Relaxed surfaces of CsSb (P212121)

Miller indices refer to the conventional cell with roughly a = 7.7 Å, b = 7.4 Å, c = 13.4 Å. A slab's termination, or an adsorbate's site, needn't be the most stable one. Unless it was free, the lattice is the bulk crystal's, which may come from another functional.

A (101) slab (16 Cs and 16 Sb atoms), relaxed in r2SCAN:
32
Lattice="7.449 0 0 0 15.5012 0 0 0 28.9541" pbc="T T F"
Cs 5.064 8.559 8.289
Cs 4.116 3.305 9.11
Cs 6.269 14.327 9.238
Sb 1.295 8.642 9.582
Sb 0.476 2.133 9.895
Sb 2.46 0.03 10.002
Cs 3.106 11.775 10.747
Sb 6.905 10.447 10.939
Sb 3.21 7.24 11.26
Cs 6.985 5.907 11.638
Sb 6.159 2.146 12.142
Sb 4.236 0.002 12.287
Sb 5.013 9.041 12.609
Cs 2.486 3.358 12.983
Cs 0.566 14.488 13.213
Cs 1.239 9.073 14.072
Cs 4.964 12.255 14.882
Cs 4.29 6.84 15.741
Cs 6.211 2.469 15.971
Sb 1.288 12.287 16.345
Sb 0.511 5.825 16.667
Sb 2.435 3.681 16.812
Cs 3.26 15.421 17.316
Sb 6.934 14.088 17.694
Sb 3.181 10.881 18.015
Cs 6.831 9.553 18.207
Sb 6.185 5.797 18.952
Sb 4.2 3.694 19.059
Sb 5.019 12.686 19.372
Cs 2.544 7.001 19.716
Cs 0.391 2.521 19.844
Cs 1.339 12.769 20.665

A (001) slab (8 Cs and 8 Sb atoms), relaxed in r2SCAN:
16
Lattice="7.449 0 0 0 7.723 0 0 0 28.9511" pbc="T T F"
Cs 4.423 2.899 8.373
Sb 0.61 3.288 9.61
Cs 2.351 6.642 10.01
Sb 6.21 5.312 10.555
Sb 2.523 2.463 11.586
Cs 6.259 1.118 12.246
Sb 4.3 4.506 12.571
Cs 0.537 4.659 13.94
Cs 3.188 0.798 15.011
Sb 6.873 0.645 16.38
Cs 4.915 4.979 16.705
Sb 1.201 6.324 17.366
Sb 4.963 1.451 18.396
Cs 1.374 2.781 18.941
Sb 3.115 7.15 19.341
Cs 6.751 6.76 20.578

A (100) slab (16 Cs and 16 Sb atoms), relaxed in r2SCAN with the first 16 atoms held:
32
Lattice="7.449 0 0 0 13.4404 0 0 0 33.4534" pbc="T T F"
Sb 1.196 10.48 13.376
Cs 2.554 4.483 13.679
Cs 6.889 7.155 14.131
Sb 3.173 8.559 14.232
Sb 6.897 11.601 15.359
Cs 3.164 13.006 15.461
Cs 6.278 2.237 15.913
Sb 4.921 9.68 16.216
Sb 2.528 2.96 17.238
Cs 1.171 8.958 17.54
Cs 4.285 6.286 17.992
Sb 0.551 4.881 18.094
Sb 4.276 1.839 19.221
Cs 0.56 0.435 19.322
Cs 4.895 11.203 19.774
Sb 6.253 3.76 20.077
Cs 6.108 2.522 8.248
Sb 2.446 2.942 9.492
Cs 4.119 6.298 10.343
Sb 0.509 4.874 10.448
Sb 4.27 1.824 11.469
Cs 0.62 0.574 11.83
Cs 4.874 11.199 12.125
Sb 6.165 3.797 12.402
Sb 1.284 10.517 21.052
Cs 2.575 4.479 21.329
Cs 6.829 7.294 21.623
Sb 3.179 8.544 21.984
Sb 6.94 11.594 23.006
Cs 3.33 13.018 23.11
Sb 5.003 9.662 23.962
Cs 1.341 9.242 25.205

A (102) slab (24 Cs and 24 Sb atoms), relaxed in r2SCAN with the first 29 atoms held:
48
Lattice="7.449 0 0 0 20.4749 0 0 0 34.346" pbc="T T F"
Sb 6.897 13.866 12.591
Cs 4.285 6.537 13.26
Cs 0.56 18.349 13.477
Sb 3.173 11.02 14.146
Sb 0.551 5.692 14.386
Sb 4.921 13.252 14.602
Cs 6.278 2.311 14.948
Cs 6.889 10.021 15.139
Sb 2.528 3.785 15.273
Cs 4.895 16.936 15.789
Cs 1.171 13.777 16.017
Sb 6.253 6.452 16.533
Cs 3.164 0.216 16.668
Cs 2.554 7.926 16.858
Sb 1.196 17.461 17.204
Sb 4.276 4.545 17.42
Sb 6.897 19.693 17.66
Cs 4.285 12.364 18.329
Cs 0.56 3.7 18.547
Sb 3.173 16.846 19.215
Sb 0.551 11.518 19.456
Sb 4.921 19.078 19.672
Cs 6.278 8.137 20.018
Cs 6.889 15.847 20.208
Sb 2.528 9.611 20.342
Cs 4.895 2.287 20.859
Cs 1.171 19.603 21.086
Sb 6.253 12.278 21.603
Cs 3.164 6.043 21.737
Cs 4.317 0.344 8.143
Sb 0.537 20.27 9.307
Cs 6.294 16.941 9.849
Sb 2.466 18.299 10.145
Cs 5.029 11.102 10.901
Sb 6.169 0.611 11.398
Cs 2.351 1.993 11.841
Cs 3.075 14.936 11.8
Sb 1.228 11.619 12.078
Sb 4.248 19.109 12.285
Cs 2.586 13.639 21.955
Sb 1.183 2.85 22.278
Sb 4.271 10.355 22.468
Sb 6.871 5.09 22.742
Cs 0.47 9.513 23.563
Sb 3.117 2.34 24.347
Sb 4.943 4.549 24.836
Cs 6.711 1.264 25.077
Cs 1.297 5.146 25.987
